Relaxed point defects in Ga4SnSb2Te (I-42m)

Each is one defect in a periodic cell, named by the atoms that it adds and removes. Nearby atoms may have rearranged, and its site needn't be the most stable one. Unless it was free, the lattice is the bulk crystal's, which may come from another functional.

One Ga vacancy (Ga23Sb12Sn6Te6, charge -2, atomic moments summing to 0.6 μB), loosely relaxed in r2SCAN+rVV10:
47
Lattice="3.0655 -9.1964 -6.1602 3.0655 9.1964 -6.1602 9.1964 -3.0655 6.1602" pbc="T T T"
Sb 6.135 -3.044 -9.233
Ga 7.815 -1.551 -7.793
Ga 4.549 1.639 -7.762
Ga 4.611 -4.581 -7.7
Te 6.048 -6.234 -6.154
Sn 9.184 -3.064 -6.17
Te 6.123 -0.008 -6.195
Sn 3.074 3.067 -6.153
Te 12.238 0.021 -6.146
Sn 3.328 -8.882 -5.77
Ga 7.67 -4.614 -4.7
Ga 13.908 -4.441 -4.581
Ga 4.526 -1.599 -4.618
Ga 10.666 -1.587 -4.6
Ga 7.709 1.589 -4.628
Ga 4.548 4.588 -4.615
Sb 5.925 -9.084 -3.314
Sb 3.088 -6.39 -3.349
Sb 9.136 -6.172 -3.098
Sb 6.11 -3.124 -3.122
Sb 3.087 0.009 -3.065
Sb 9.179 0.001 -3.076
Sb 6.144 3.088 -3.102
Sb 12.217 -3.072 -3.044
Ga 7.507 -7.747 -1.652
Ga 4.581 -4.818 -1.706
Ga 10.757 -4.718 -1.569
Ga 7.561 -1.502 -1.559
Ga 7.628 4.675 -1.564
Ga 4.653 1.543 -1.534
Ga 10.79 1.495 -1.543
Ga 10.884 -10.855 -1.411
Ga 1.492 -1.344 -1.385
Sn 6.142 -6.167 -0.064
Sn 12.25 -6.188 0.001
Te 3.127 -3.094 -0.025
Te 9.191 -3.076 -0.005
Sn 6.102 -0.009 0.008
Te 9.225 3.107 0.021
Ga 10.779 -7.64 1.638
Ga 7.585 -4.67 1.555
Ga 10.782 -1.466 1.586
Ga 7.611 1.474 1.564
Ga 4.618 -1.439 1.664
Sb 6.19 -3.045 3.111
Sb 9.181 0.001 3.112
Sb 9.22 -6.041 3.165

One interstitial Te atom (Ga24Sb12Sn6Te7, charge -2), loosely relaxed in r2SCAN+rVV10:
49
Lattice="3.0655 -9.1964 -6.1602 3.0655 9.1964 -6.1602 9.1964 -3.0655 6.1602" pbc="T T T"
Sb 6.133 3.034 -9.194
Sb 6.573 -3.018 -8.821
Ga 4.38 -4.423 -8.083
Ga 8.123 -1.449 -7.442
Ga 4.547 1.764 -7.436
Sn 3.149 -3.074 -6.247
Te 6.046 -6.098 -6.145
Te 6.168 -0.025 -6.137
Te 12.265 -0.033 -6.123
Sn 9.153 3.063 -6.07
Sn 15.222 -3.266 -6.034
Sn 9.389 -3.223 -6.046
Ga 4.486 -7.749 -4.631
Ga 7.702 -4.599 -4.582
Ga 4.538 -1.617 -4.585
Ga 7.69 1.521 -4.572
Ga 4.483 4.724 -4.628
Ga 10.868 -1.743 -4.546
Ga 14.154 -4.5 -4.011
Sb 5.928 2.971 -3.266
Sb 9.186 -0.187 -3.223
Sb 8.924 6.229 -3.237
Sb 6.178 -9.067 -3.073
Sb 6.141 -3.076 -3.062
Sb 3.006 -0.038 -3.071
Sb 9.194 -6.092 -2.977
Sb 12.388 -2.968 -2.806
Ga 10.807 1.33 -1.884
Ga 7.343 4.6 -1.848
Ga 1.371 -1.554 -1.59
Ga 7.619 -7.539 -1.463
Ga 4.662 -4.666 -1.537
Ga 10.779 -4.598 -1.471
Ga 7.612 -1.475 -1.536
Ga 4.538 1.531 -1.549
Ga 10.502 -11.159 -1.386
Te 9.621 3.547 -1.276
Sn 6.211 0.19 -0.088
Te 3.085 -2.994 -0.041
Te 9.121 -3.073 0.054
Sn 12.065 0.187 0.115
Ga 4.64 -1.217 1.423
Ga 10.964 -7.667 1.459
Ga 10.664 -1.467 1.649
Ga 7.504 -4.679 1.719
Te 9.874 2.426 1.663
Ga 7.535 1.286 1.884
Sb 9.311 -6.239 2.877
Sb 8.993 -0.382 3.399

One interstitial Te atom (Ga24Sb12Sn6Te7, charge -1, atomic moments summing to 0.5 μB), relaxed in r2SCAN+rVV10:
49
Lattice="3.0655 -9.1964 -6.1602 3.0655 9.1964 -6.1602 9.1964 -3.0655 6.1602" pbc="T T T"
Sb 6.143 3.036 -9.205
Sb 6.489 -3.041 -8.865
Ga 4.508 -4.542 -7.873
Ga 4.547 1.756 -7.484
Ga 8.026 -1.489 -7.435
Sn 3.145 -3.067 -6.235
Te 6.073 -6.135 -6.117
Te 6.146 0.001 -6.134
Te 12.269 -0.027 -6.129
Sn 9.151 3.062 -6.098
Sn 15.229 -3.27 -6.019
Sn 9.366 -3.192 -6.039
Ga 4.496 -7.783 -4.602
Ga 7.698 -4.574 -4.57
Ga 10.848 -1.704 -4.556
Ga 4.53 -1.591 -4.585
Ga 7.685 1.546 -4.579
Ga 4.473 4.685 -4.63
Ga 14.091 -4.494 -4.015
Sb 9.176 -0.149 -3.225
Sb 5.948 2.988 -3.236
Sb 6.168 -9.154 -3.064
Sb 6.13 -3.053 -3.064
Sb 3.009 -0.022 -3.061
Sb 9.145 -6.1 -2.961
Sb 12.345 -2.961 -2.823
Ga 10.817 1.373 -1.911
Ga 7.352 4.638 -1.82
Ga 1.38 -1.542 -1.577
Ga 7.581 -7.589 -1.471
Ga 4.662 -4.659 -1.547
Ga 10.776 -4.619 -1.49
Ga 7.612 -1.456 -1.547
Ga 4.566 1.513 -1.546
Ga 10.585 -11.086 -1.38
Te 9.624 3.581 -1.134
Sn 6.182 0.135 -0.053
Te 3.071 -3.027 -0.035
Te 9.159 -3.044 0.024
Sn 12.08 0.182 0.063
Ga 4.643 -1.328 1.446
Ga 10.947 -7.665 1.463
Te 9.8 2.434 1.545
Ga 7.585 -4.654 1.585
Ga 10.705 -1.452 1.627
Ga 7.476 1.312 1.882
Sb 9.313 -6.201 2.873
Sb 5.975 -3.021 2.947
Sb 9.046 -0.295 3.351

One interstitial Sb atom (Ga24Sb13Sn6Te6, charge +1), relaxed in r2SCAN+rVV10:
49
Lattice="3.0655 -9.1964 -6.1602 3.0655 9.1964 -6.1602 9.1964 -3.0655 6.1602" pbc="T T T"
Sn 6.166 -0.061 -12.202
Sb 6.119 -3.189 -9.194
Sb 9.153 -0.042 -9.186
Sb 6.112 3.07 -9.183
Ga 7.65 -1.64 -7.673
Ga 4.472 1.597 -7.694
Ga 4.756 -4.69 -7.4
Sn 9.224 -3.066 -6.174
Te 6.116 0.032 -6.179
Sn 3.16 -3.053 -6.105
Te 12.266 -0.006 -6.071
Sn 9.185 3.123 -6.109
Te 6.328 -6.263 -5.954
Ga 4.565 4.616 -4.706
Ga 4.624 -1.568 -4.569
Ga 10.684 -1.61 -4.592
Ga 7.699 1.602 -4.619
Ga 4.534 -7.713 -4.509
Ga 7.898 -4.608 -4.549
Ga 13.85 -4.602 -4.513
Sb 11.766 -6.897 -3.258
Sb 3.039 0.006 -3.154
Sb 9.184 -0.005 -3.15
Sb 6.071 3.095 -3.193
Sb 6.195 -3.135 -3.128
Sb 12.215 -3.097 -3.04
Sb 9.108 -6.123 -2.735
Ga 7.484 4.826 -1.824
Ga 4.597 1.523 -1.689
Ga 10.819 1.509 -1.739
Ga 4.668 -4.632 -1.552
Ga 7.636 -1.517 -1.649
Ga 1.482 -1.432 -1.56
Ga 7.489 -7.728 -1.398
Ga 10.626 -10.979 -1.344
Ga 10.747 -4.55 -1.318
Te 9.359 3.413 -0.522
Sn 6.068 -0.015 -0.259
Te 3.124 -2.965 -0.032
Sn 12.205 0.103 -0.04
Te 9.163 -2.9 0.086
Ga 7.753 1.673 0.641
Ga 4.677 -1.3 1.525
Ga 10.86 -7.592 1.572
Ga 7.641 -4.594 1.558
Ga 10.775 -1.357 1.595
Sb 9.271 -6.076 3.009
Sb 6.112 -2.945 2.954
Sb 9.378 -0.319 3.586

One interstitial Sb atom (Ga24Sb13Sn6Te6, charge +3), relaxed in r2SCAN+rVV10:
49
Lattice="3.0655 -9.1964 -6.1602 3.0655 9.1964 -6.1602 9.1964 -3.0655 6.1602" pbc="T T T"
Sb 5.987 -3.002 -9.198
Ga 4.391 1.527 -7.965
Ga 7.733 -1.615 -7.79
Ga 4.509 -4.632 -7.74
Te 6.127 -6.17 -6.224
Sn 9.162 -3.11 -6.232
Te 6.147 -0.026 -6.207
Sb 6.144 3.042 -6.209
Ga 4.556 -7.759 -4.671
Ga 7.748 -4.639 -4.69
Ga 13.812 -4.567 -4.703
Ga 4.515 -1.599 -4.669
Ga 10.666 -1.603 -4.732
Ga 7.895 1.536 -4.494
Ga 4.402 4.644 -4.508
Sb 6.271 -2.977 -3.276
Sb 3.067 -6.089 -3.232
Sb 12.146 -3.167 -3.229
Sb 6.103 -9.219 -3.143
Sb 9.186 -6.189 -3.134
Sb 9.351 -0.062 -3.05
Sb 3.09 -0.026 -3.134
Sb 6.15 3.095 -3.063
Ga 4.806 -4.518 -1.765
Ga 10.804 -10.749 -1.599
Ga 7.596 -7.673 -1.643
Ga 10.741 -4.713 -1.596
Ga 7.642 -1.469 -1.591
Ga 1.445 -1.422 -1.626
Ga 4.645 1.44 -1.605
Ga 10.835 1.579 -1.616
Ga 7.675 4.71 -1.61
Te 9.192 -9.186 -0.062
Sn 12.284 -6.15 -0.083
Sn 6.227 -6.083 -0.078
Te 9.205 -3.079 -0.07
Te 3.058 -3.011 -0.063
Sn 6.152 -0.002 -0.065
Te 9.167 3.046 -0.075
Sn 12.201 -0.017 -0.045
Ga 10.723 -7.548 1.476
Ga 7.605 -4.551 1.541
Ga 10.771 -1.552 1.536
Ga 4.67 -1.437 1.521
Ga 7.611 1.45 1.511
Sb 9.188 -6.059 3.001
Sb 6.145 -2.994 3.036
Sb 9.21 -0.02 2.996
Sn 9.166 -3.058 6.113

One interstitial Sb atom (Ga24Sb13Sn6Te6, charge -1), loosely relaxed in r2SCAN+rVV10:
49
Lattice="3.0655 -9.1964 -6.1602 3.0655 9.1964 -6.1602 9.1964 -3.0655 6.1602" pbc="T T T"
Sb 6.066 -3.201 -9.44
Ga 7.777 -1.707 -8.197
Ga 4.252 1.666 -8.09
Ga 4.542 -4.507 -7.718
Te 6.498 0.534 -7.467
Te 6.091 -6.098 -6.152
Sn 3.112 -2.911 -6.232
Sn 8.957 -2.855 -6.152
Te 6.115 6.117 -6.162
Sn 15.272 -3.049 -6.132
Sn 3.203 2.927 -6.091
Sn 9.046 2.853 -6.016
Sb 6.73 -0.688 -5.041
Ga 10.546 -1.41 -4.701
Ga 4.503 -7.686 -4.611
Ga 13.778 -4.559 -4.633
Ga 4.666 4.438 -4.61
Ga 7.63 -4.483 -4.55
Ga 4.435 -1.641 -4.388
Ga 7.742 1.547 -4.13
Sb 6.276 -9.223 -3.33
Sb 2.941 -5.985 -3.261
Sb 12.045 -3.092 -3.314
Sb 9.132 -6.118 -3.077
Sb 9.165 6.103 -3.069
Sb 2.998 0.032 -2.977
Sb 6.014 -3.211 -2.87
Sb 6.163 3.196 -2.864
Sb 9.424 0.043 -2.809
Ga 10.768 -10.79 -1.589
Ga 7.502 -7.636 -1.577
Ga 10.735 -4.595 -1.602
Ga 7.675 -1.531 -1.563
Ga 1.417 -1.467 -1.506
Ga 4.635 1.52 -1.513
Ga 4.529 -4.859 -1.426
Ga 11.005 1.499 -1.334
Ga 7.586 4.81 -1.322
Te 9.192 -9.146 -0.066
Sn 6.215 0.016 -0.087
Te 9.2 3.052 -0.018
Te 9.167 -3.107 0.063
Ga 10.743 -7.421 1.394
Ga 4.803 -1.527 1.42
Ga 7.509 -4.73 1.558
Ga 10.757 -1.491 1.595
Ga 7.583 1.501 1.573
Sb 9.184 -6.116 3.083
Sb 9.18 0.032 3.087

One interstitial Sb atom (Ga24Sb13Sn6Te6, charge +2, atomic moments summing to 0.5 μB), relaxed in r2SCAN+rVV10:
49
Lattice="3.0655 -9.1964 -6.1602 3.0655 9.1964 -6.1602 9.1964 -3.0655 6.1602" pbc="T T T"
Sb 9.138 -0.007 -9.263
Sb 6.02 -3.041 -9.247
Ga 4.488 1.449 -7.863
Ga 4.52 -4.631 -7.763
Ga 7.74 -1.695 -7.786
Te 6.121 -6.184 -6.225
Sn 9.189 -3.148 -6.217
Te 6.159 -0.175 -6.215
Sb 6.178 3.078 -6.183
Ga 7.739 -4.648 -4.674
Ga 13.827 -4.565 -4.711
Ga 4.525 -1.672 -4.679
Ga 10.679 -1.629 -4.707
Ga 4.53 -7.743 -4.648
Ga 7.85 1.484 -4.55
Ga 4.453 4.655 -4.592
Sb 3.046 -6.093 -3.19
Sb 12.194 -3.165 -3.202
Sb 6.242 -3.025 -3.224
Sb 3.111 -0.007 -3.2
Sb 9.193 -6.2 -3.129
Sb 9.338 -0.065 -3.067
Sb 6.157 3.079 -3.078
Ga 4.719 -4.47 -1.67
Ga 10.751 -10.725 -1.607
Ga 7.579 -7.649 -1.624
Ga 10.756 -4.714 -1.603
Ga 7.641 -1.472 -1.593
Ga 1.454 -1.31 -1.646
Ga 4.644 1.436 -1.621
Ga 10.862 1.566 -1.647
Ga 7.686 4.68 -1.611
Sn 12.2 -12.204 -0.059
Te 9.156 -9.18 -0.051
Sn 12.258 -6.196 -0.081
Sn 6.211 -6.068 -0.056
Te 9.209 -3.077 -0.074
Te 3.019 -2.826 -0.072
Sn 6.165 0.016 -0.065
Sn 12.225 -0.032 -0.088
Te 9.208 3.039 -0.089
Ga 10.704 -7.567 1.498
Ga 7.599 -4.539 1.55
Ga 10.776 -1.52 1.508
Ga 4.642 -1.364 1.527
Ga 7.636 1.473 1.493
Sb 9.206 -6.02 3.012
Sb 6.105 -2.978 3.02
Sb 9.199 -0.024 2.99

One interstitial Sn atom (Ga24Sb12Sn7Te6, charge -2), relaxed in r2SCAN+rVV10:
49
Lattice="3.0655 -9.1964 -6.1602 3.0655 9.1964 -6.1602 9.1964 -3.0655 6.1602" pbc="T T T"
Sb 6.068 -3.252 -9.476
Ga 7.744 -1.699 -8.261
Ga 4.256 1.635 -8.154
Ga 4.534 -4.524 -7.733
Te 6.492 0.513 -7.508
Te 6.082 -6.127 -6.178
Sn 15.263 -3.045 -6.124
Sn 3.279 2.851 -6.092
Te 6.115 6.12 -6.141
Sn 8.687 -2.616 -6.006
Sn 9.038 2.841 -5.994
Sn 6.721 -0.618 -5.016
Ga 13.78 -4.615 -4.662
Ga 10.555 -1.376 -4.71
Ga 4.476 -7.669 -4.591
Ga 4.716 4.377 -4.584
Ga 7.597 -4.521 -4.548
Ga 4.484 -1.696 -4.436
Ga 7.752 1.571 -4.066
Sb 12.035 -3.12 -3.381
Sb 6.282 -9.209 -3.343
Sb 2.915 -5.946 -3.267
Sb 9.154 -6.14 -3.117
Sb 12.243 3.098 -3.064
Sb 3.036 -0.014 -3.013
Sb 9.101 6.096 -3.021
Sb 5.995 -3.25 -2.859
Sb 9.469 0.063 -2.786
Sb 6.229 3.278 -2.766
Ga 10.768 -10.805 -1.615
Ga 7.503 -7.622 -1.58
Ga 10.729 -4.588 -1.63
Ga 7.695 -1.546 -1.605
Ga 4.664 1.519 -1.57
Ga 1.431 -1.445 -1.499
Ga 4.513 -4.873 -1.402
Ga 11.094 1.457 -1.294
Ga 7.513 4.962 -1.052
Te 9.207 -9.139 -0.085
Sn 12.298 -5.978 -0.103
Sn 6.228 0.005 -0.132
Te 9.237 3.005 -0.061
Te 9.161 -3.123 0.056
Ga 10.73 -7.381 1.385
Ga 4.836 -1.514 1.419
Ga 7.623 1.479 1.524
Ga 7.462 -4.717 1.592
Ga 10.782 -1.527 1.576
Sb 9.196 0.003 3.058

One interstitial Sn atom (Ga24Sb12Sn7Te6, charge -4), loosely relaxed in r2SCAN+rVV10:
49
Lattice="3.0655 -9.1964 -6.1602 3.0655 9.1964 -6.1602 9.1964 -3.0655 6.1602" pbc="T T T"
Sb 6.314 -2.252 -9.736
Sb 9.36 -0.149 -9.086
Ga 5.322 -4.392 -7.86
Ga 7.733 -1.657 -7.596
Ga 4.697 1.806 -7.452
Sn 3.343 -3.224 -6.34
Te 6.143 6.054 -6.202
Sn 9.064 -3.347 -6.123
Te 6.11 -0.011 -6.072
Sn 9.16 2.986 -6.116
Te 6.07 -6.364 -5.948
Ga 12.567 -3.926 -5.637
Ga 10.86 -2.007 -4.766
Ga 4.454 -1.647 -4.56
Ga 4.265 4.742 -4.564
Ga 4.599 -8.038 -4.478
Ga 7.653 -4.752 -4.475
Ga 7.611 1.604 -4.501
Sn 12.654 -5.36 -3.369
Sb 9.227 -0.204 -3.395
Sb 3.167 -6.237 -3.084
Sb 6.152 -3.069 -3.06
Sb 5.885 3.128 -3.147
Sb 9.35 -6.116 -2.973
Sb 3.012 -0.002 -3.033
Sb 9.198 6.123 -2.979
Sb 12.047 -2.721 -2.477
Ga 10.837 1.236 -1.907
Ga 7.503 4.592 -1.666
Ga 4.713 -4.701 -1.557
Ga 7.656 -1.403 -1.603
Ga 11.032 -10.78 -1.524
Ga 7.707 -7.616 -1.489
Ga 1.439 -1.544 -1.515
Ga 4.615 1.477 -1.471
Ga 10.723 -4.609 -1.105
Te 9.024 2.678 -0.596
Te 9.272 -9.269 0.002
Sn 6.162 -0.005 0.013
Sn 12.129 0.073 0.042
Te 8.965 -2.983 0.217
Sn 12.169 5.858 0.178
Ga 10.971 -7.661 1.469
Ga 4.721 -1.571 1.543
Ga 10.699 -1.428 1.65
Ga 7.711 1.456 1.564
Ga 7.486 -4.728 1.678
Sb 9.289 -6.196 2.966
Sb 9.365 0.209 3.216

One interstitial Sn atom (Ga24Sb12Sn7Te6, charge +1, atomic moments summing to 0.6 μB), relaxed in r2SCAN+rVV10:
49
Lattice="3.0655 -9.1964 -6.1602 3.0655 9.1964 -6.1602 9.1964 -3.0655 6.1602" pbc="T T T"
Sb 6.144 -3.022 -9.228
Sb 6.134 3.032 -9.23
Ga 4.615 -4.499 -7.68
Ga 7.73 -1.551 -7.705
Ga 4.553 1.549 -7.724
Te 6.133 -6.138 -6.158
Sn 9.174 -3.041 -6.16
Te 6.129 0.006 -6.162
Te 12.271 -0.021 -6.153
Sn 3.164 3.099 -6.158
Ga 4.56 -7.719 -4.587
Ga 7.717 -4.552 -4.624
Ga 4.556 -1.595 -4.636
Ga 10.684 -1.607 -4.604
Ga 7.684 1.636 -4.611
Ga 4.568 4.62 -4.561
Ga 13.874 -4.481 -4.55
Sb 9.194 0.029 -3.157
Sb 6.141 -9.196 -3.088
Sb 6.073 -3.137 -3.144
Sb 12.24 -3.065 -3.064
Sb 6.162 3.141 -3.08
Sb 9.113 -6.084 -3.007
Sb 3.228 -0.047 -2.979
Ga 7.512 -1.538 -1.66
Ga 10.927 1.602 -1.664
Ga 7.616 4.758 -1.565
Ga 10.795 -10.813 -1.52
Ga 7.598 -7.658 -1.521
Ga 4.643 -4.686 -1.541
Ga 10.8 -4.675 -1.545
Ga 1.536 -1.456 -1.517
Ga 4.73 1.584 -1.537
Sn 12.26 -6.153 -0.005
Sn 6.146 -6.146 -0.008
Te 3.087 -3.078 -0.002
Te 9.227 -3.129 0.038
Sn 0.031 -0.005 0.016
Sn 6.076 -0.008 0.012
Sn 9.231 0.023 0.018
Te 9.194 3.214 -0.011
Ga 10.829 -7.657 1.546
Ga 7.6 -4.668 1.56
Ga 4.641 -1.507 1.588
Ga 10.964 -1.509 1.739
Ga 7.524 1.558 1.685
Sb 9.321 -6.048 2.992
Sb 6.167 -3.052 3.063
Sb 9.227 0.016 3.182

One interstitial Sn atom (Ga24Sb12Sn7Te6, charge -1, atomic moments summing to 0.5 μB), relaxed in r2SCAN+rVV10:
49
Lattice="3.0655 -9.1964 -6.1602 3.0655 9.1964 -6.1602 9.1964 -3.0655 6.1602" pbc="T T T"
Sb 6.077 -3.235 -9.402
Ga 7.685 -1.642 -8.144
Ga 4.227 1.761 -8.124
Ga 4.508 -4.555 -7.728
Te 6.476 0.632 -7.521
Te 6.091 -6.132 -6.181
Sn 15.297 -3.045 -6.123
Sn 8.846 -2.781 -6.069
Sn 3.188 2.972 -6.083
Te 6.112 6.126 -6.133
Sn 9.075 2.887 -6.026
Sn 6.729 -0.659 -5.112
Ga 10.585 -1.447 -4.68
Ga 4.487 -7.67 -4.568
Ga 13.823 -4.582 -4.625
Ga 4.699 4.412 -4.577
Ga 7.612 -4.542 -4.542
Ga 4.498 -1.754 -4.466
Ga 7.873 1.495 -4.162
Sb 6.26 -9.212 -3.279
Sb 2.929 -5.908 -3.283
Sb 12.101 -3.095 -3.303
Sb 9.161 -6.138 -3.093
Sb 3.065 -0.036 -3.051
Sb 12.23 3.109 -3.054
Sb 9.135 6.126 -3.035
Sb 6.022 -3.25 -2.863
Sb 6.218 3.117 -2.885
Sb 9.486 0.005 -2.772
Ga 10.767 -10.79 -1.564
Ga 7.527 -7.613 -1.571
Ga 10.736 -4.584 -1.621
Ga 7.676 -1.542 -1.586
Ga 1.451 -1.443 -1.52
Ga 4.638 1.478 -1.546
Ga 4.511 -4.845 -1.406
Ga 10.975 1.559 -1.288
Ga 7.475 4.859 -1.334
Te 9.18 -9.149 -0.055
Sn 12.269 -6.013 -0.107
Sn 6.208 -0.006 -0.095
Te 9.154 3.105 0.002
Te 9.162 -3.12 0.054
Ga 10.69 -7.385 1.388
Ga 4.785 -1.503 1.451
Ga 7.493 -4.705 1.589
Ga 10.787 -1.535 1.566
Ga 7.6 1.471 1.552
Sb 9.191 -0.023 3.059

One interstitial Sn atom (Ga24Sb12Sn7Te6, charge -3, atomic moments summing to 0.5 μB), loosely relaxed in r2SCAN+rVV10:
49
Lattice="3.0655 -9.1964 -6.1602 3.0655 9.1964 -6.1602 9.1964 -3.0655 6.1602" pbc="T T T"
Sb 6.238 -2.262 -9.678
Sb 9.36 -0.112 -9.142
Ga 5.27 -4.307 -7.825
Ga 7.808 -1.622 -7.618
Ga 4.729 1.788 -7.478
Sn 3.277 -3.153 -6.327
Te 12.35 -0.119 -6.157
Te 6.156 6.016 -6.182
Sn 9.124 -3.341 -6.143
Te 6.145 -0.041 -6.106
Sn 9.187 2.966 -6.115
Te 6.092 -6.322 -5.986
Sn 2.988 8.884 -5.985
Ga 12.539 -3.878 -5.657
Ga 10.795 -1.901 -4.717
Ga 4.487 -1.628 -4.565
Ga 4.234 4.759 -4.582
Ga 4.592 -8 -4.532
Ga 7.674 -4.731 -4.495
Ga 7.592 1.61 -4.527
Sn 12.565 -5.365 -3.352
Sb 9.184 -0.16 -3.362
Sb 5.85 3.1 -3.176
Sb 3.179 -6.223 -3.106
Sb 6.159 -3.075 -3.067
Sb 9.337 -6.118 -2.969
Sb 3.029 -0.029 -3.016
Sb 9.219 6.086 -2.954
Sb 12.011 -2.68 -2.479
Ga 10.837 1.226 -1.881
Ga 7.486 4.525 -1.707
Ga 4.74 -4.717 -1.562
Ga 7.639 -1.411 -1.598
Ga 11.08 -10.806 -1.537
Ga 7.714 -7.648 -1.492
Ga 1.464 -1.582 -1.516
Ga 4.626 1.461 -1.465
Ga 10.669 -4.539 -1.099
Te 9.051 2.694 -0.536
Sn 6.16 -0.025 0.031
Sn 12.143 0.03 0.032
Te 8.945 -2.966 0.243
Ga 10.952 -7.686 1.451
Ga 4.724 -1.602 1.558
Ga 7.711 1.431 1.579
Ga 7.514 -4.757 1.693
Ga 10.725 -1.452 1.666
Sb 9.308 -6.232 2.978
Sb 9.418 0.232 3.216

One interstitial Ga atom (Ga25Sb12Sn6Te6, charge +3), relaxed in r2SCAN+rVV10:
49
Lattice="3.0655 -9.1964 -6.1602 3.0655 9.1964 -6.1602 9.1964 -3.0655 6.1602" pbc="T T T"
Sb 6.162 -3.036 -9.226
Sb 9.108 0.075 -9.235
Ga 7.719 -1.546 -7.688
Ga 4.557 1.606 -7.683
Ga 4.724 -4.55 -7.629
Sn 3.085 3.122 -6.17
Sn 9.118 3.071 -6.181
Te 6.077 6.142 -6.154
Te 6.213 -6.189 -6.116
Sn 3.099 -3.141 -6.135
Sn 9.194 -3.007 -6.129
Sn 15.309 -3.042 -6.148
Te 6.119 0.012 -6.149
Te 12.206 0.062 -6.139
Ga 4.468 -7.642 -4.593
Ga 7.706 -4.487 -4.572
Ga 13.858 -4.531 -4.567
Ga 4.543 -1.586 -4.615
Ga 10.675 -1.562 -4.562
Ga 7.7 1.565 -4.59
Ga 4.535 4.557 -4.564
Sb 3.018 -6.072 -3.07
Sb 9.156 -6.11 -3.079
Sb 6.087 -3.053 -3.054
Sb 12.303 -3.017 -3.081
Sb 3.004 -0.049 -3.078
Sb 9.205 0.037 -3.062
Sb 6.151 3.072 -3.088
Sb 12.215 3.107 -3.062
Sb 9.065 6.161 -3.019
Ga 10.967 -4.806 -1.717
Ga 4.596 1.504 -1.674
Ga 7.567 -7.574 -1.556
Ga 7.682 -1.549 -1.591
Ga 10.715 -10.718 -1.494
Ga 4.587 -4.609 -1.546
Ga 1.429 -1.495 -1.532
Ga 10.768 1.501 -1.538
Ga 7.537 4.568 -1.419
Te 9.32 -3.205 -0.104
Sn 6.087 -0.011 -0.003
Te 9.214 3.078 0.031
Ga 7.559 -4.67 1.528
Ga 7.696 -1.569 1.496
Ga 10.821 -1.47 1.517
Ga 10.713 -7.571 1.57
Ga 4.502 -1.441 1.58
Ga 7.564 1.563 1.552
Sb 9.183 0.094 3.133

Te in place of one Ga atom (Ga23Sb12Sn6Te7, charge +2, atomic moments summing to 0.6 μB), relaxed in r2SCAN+rVV10:
48
Lattice="3.0655 -9.1964 -6.1602 3.0655 9.1964 -6.1602 9.1964 -3.0655 6.1602" pbc="T T T"
Sb 6.115 -3.054 -9.314
Sb 9.23 -0.238 -9.035
Sb 5.913 3.067 -9.036
Ga 4.479 -4.496 -7.83
Ga 7.57 -1.715 -7.591
Ga 4.418 1.42 -7.602
Te 6.402 -5.824 -6.538
Sn 3.073 -3.077 -6.177
Sn 9.267 -3.05 -6.135
Te 6.12 -0.02 -6.098
Te 12.265 0.014 -6.13
Ga 7.754 -4.516 -4.581
Ga 13.789 -4.523 -4.558
Ga 4.516 -1.605 -4.594
Ga 10.673 -1.539 -4.561
Ga 7.768 1.578 -4.601
Ga 4.574 4.542 -4.614
Te 4.664 -7.623 -4.521
Sb 9.171 -6.199 -3.129
Sb 6.094 -3.1 -3.111
Sb 12.169 -3.118 -3.061
Sb 3.07 0.017 -3.112
Sb 6.208 3.099 -3.142
Sb 9.179 -0.005 -3.044
Ga 4.726 1.49 -1.672
Ga 10.784 -10.687 -1.564
Ga 7.562 -1.517 -1.565
Ga 10.791 1.49 -1.562
Ga 7.63 4.682 -1.574
Ga 7.618 -7.624 -1.533
Ga 4.668 -4.673 -1.527
Ga 10.699 -4.733 -1.54
Ga 1.554 -1.47 -1.547
Sn 12.173 6.068 -0.069
Sn 6.161 -6.137 0.011
Te 3.085 -3.068 0.001
Te 9.176 -3.075 -0.029
Sn 6.124 0.028 -0.042
Sn 12.247 0.025 0.015
Te 9.214 3.099 -0.03
Ga 4.689 -1.48 1.53
Ga 10.767 -1.509 1.526
Ga 7.625 1.489 1.496
Ga 10.779 -7.587 1.555
Ga 7.633 -4.64 1.564
Sb 9.19 0.004 3.004
Sb 9.216 -6.101 3.105
Sb 6.172 -3.04 3.087
